Relaxed structures: Ga2O3

In Ga2O3, every O atom was replaced by S or Se. Each began in the structure of Ga2O3, and the atoms and the lattice relaxed within its symmetry.

Ga2S3 (Pbcn), relaxed in PBEsol (our DFT code):
{"group": "Pbcn", "cell": {"a": 9.007, "b": 6.13, "c": 6.321}, "sites": [["Ga", "8d", 0.1126, 0.249, 0.03], ["S", "4c", 0, 0.0473, 0.75], ["S", "8d", 0.1516, 0.3884, 0.3994]]}

Ga2S3 (Pbcn), relaxed in r2SCAN (our DFT code):
{"group": "Pbcn", "cell": {"a": 9.093, "b": 6.142, "c": 6.353}, "sites": [["Ga", "8d", 0.1125, 0.2486, 0.0288], ["S", "4c", 0, 0.0472, 0.75], ["S", "8d", 0.1525, 0.39, 0.4005]]}

Ga2S3 (Pbcn), relaxed in LDA (CP2K):
{"group": "Pbcn", "cell": {"a": 8.965, "b": 6.09, "c": 6.281}, "sites": [["Ga", "8d", 0.1137, 0.2484, 0.0299], ["S", "4c", 0, 0.0477, 0.75], ["S", "8d", 0.1516, 0.3886, 0.3993]]}

Ga2Se3 (Pbcn), unstable to distortion according to a learned potential, relaxed in PBEsol (our DFT code):
{"group": "Pbcn", "cell": {"a": 9.547, "b": 6.471, "c": 6.684}, "sites": [["Ga", "8d", 0.114, 0.2481, 0.0317], ["Se", "4c", 0, 0.048, 0.75], ["Se", "8d", 0.1509, 0.388, 0.4004]]}

Ga2Se3 (Pbcn), unstable to distortion according to a learned potential, relaxed in r2SCAN (our DFT code):
{"group": "Pbcn", "cell": {"a": 9.696, "b": 6.454, "c": 6.725}, "sites": [["Ga", "8d", 0.1158, 0.2454, 0.0306], ["Se", "4c", 0, 0.0466, 0.75], ["Se", "8d", 0.1521, 0.391, 0.4034]]}

Ga2Se3 (Pbcn), unstable to distortion according to a learned potential, relaxed in LDA (CP2K):
{"group": "Pbcn", "cell": {"a": 9.502, "b": 6.439, "c": 6.652}, "sites": [["Ga", "8d", 0.114, 0.2483, 0.0316], ["Se", "4c", 0, 0.0483, 0.75], ["Se", "8d", 0.1511, 0.3878, 0.4004]]}
